Relaxed structures: F-43m ZnS(110) on Pn-3m Cu2O(110)

4 cells of ZnS(110) on 3 of Cu2O(110), with [1-10] along [1-11]; the film is strained by −3.3% and −3.3% in the plane and +2.8% along its normal. The learned potential PET-MAD placed the film on the substrate, for up to three pairs of terminations. DFT then relaxed up to 6 Å on each side of the interface, with the rest of the substrate held and the rest of the film rigid, and the same atoms of each slab alone.

The strained slab of F-43m ZnS(110) alone (40 S and 40 Zn atoms), relaxed in r2SCAN+rVV10:
80
Lattice="4.2398 5.996 0 -8.4796 5.996 0 0 0 32" pbc="T T F"
S 0.317 1.785 7.057
S -3.923 4.783 7.057
S 2.436 4.783 7.057
S -1.804 7.781 7.057
Zn -1.97 5.65 7.655
Zn -6.21 8.648 7.656
Zn 0.15 8.648 7.656
Zn -4.09 11.646 7.656
Zn -0.583 2.418 9.078
Zn -4.823 5.416 9.078
Zn 1.537 5.416 9.078
Zn -2.703 8.414 9.078
S -0.645 4.711 9.215
S -4.885 7.709 9.215
S 1.475 7.709 9.215
S -2.765 10.707 9.215
S 0.39 1.727 11.101
S -3.85 4.726 11.101
S 2.509 4.726 11.101
S -1.731 7.723 11.101
Zn -1.673 5.434 11.154
Zn -5.912 8.432 11.154
Zn 0.447 8.432 11.154
Zn -3.793 11.43 11.154
Zn -0.6 2.425 13.075
S -0.651 4.71 13.075
Zn -4.84 5.423 13.075
Zn 1.52 5.423 13.075
S -4.891 7.708 13.075
S 1.469 7.708 13.075
Zn -2.72 8.421 13.075
S -2.771 10.706 13.075
S 0.409 1.712 15.026
S -3.831 4.71 15.026
S 2.529 4.71 15.026
Zn -1.66 5.423 15.027
S -1.711 7.708 15.026
Zn -5.9 8.421 15.027
Zn 0.46 8.421 15.027
Zn -3.78 11.42 15.027
Zn -0.6 2.425 16.979
S -0.651 4.71 16.978
Zn -4.84 5.423 16.979
Zn 1.52 5.423 16.979
S -4.891 7.708 16.978
S 1.469 7.708 16.978
Zn -2.72 8.421 16.979
S -2.771 10.706 16.978
S 0.409 1.712 18.93
S -3.831 4.71 18.93
S 2.529 4.71 18.93
Zn -1.66 5.423 18.93
S -1.711 7.708 18.93
Zn -5.9 8.421 18.93
Zn 0.46 8.421 18.93
Zn -3.78 11.42 18.93
Zn -0.612 2.437 20.847
Zn -4.851 5.435 20.847
Zn 1.508 5.435 20.847
Zn -2.731 8.433 20.847
S -0.669 4.726 20.905
S -4.908 7.724 20.905
S 1.451 7.724 20.905
S -2.789 10.722 20.905
S 0.415 1.712 22.788
S -3.825 4.71 22.788
S 2.535 4.71 22.788
S -1.705 7.708 22.788
Zn -1.644 5.416 22.925
Zn -5.883 8.414 22.925
Zn 0.476 8.414 22.925
Zn -3.764 11.412 22.925
Zn -0.912 2.647 24.345
Zn -5.151 5.644 24.345
Zn 1.208 5.644 24.345
Zn -3.032 8.643 24.345
S -0.746 4.778 24.943
S -4.986 7.776 24.943
S 1.374 7.776 24.943
S -2.866 10.774 24.943
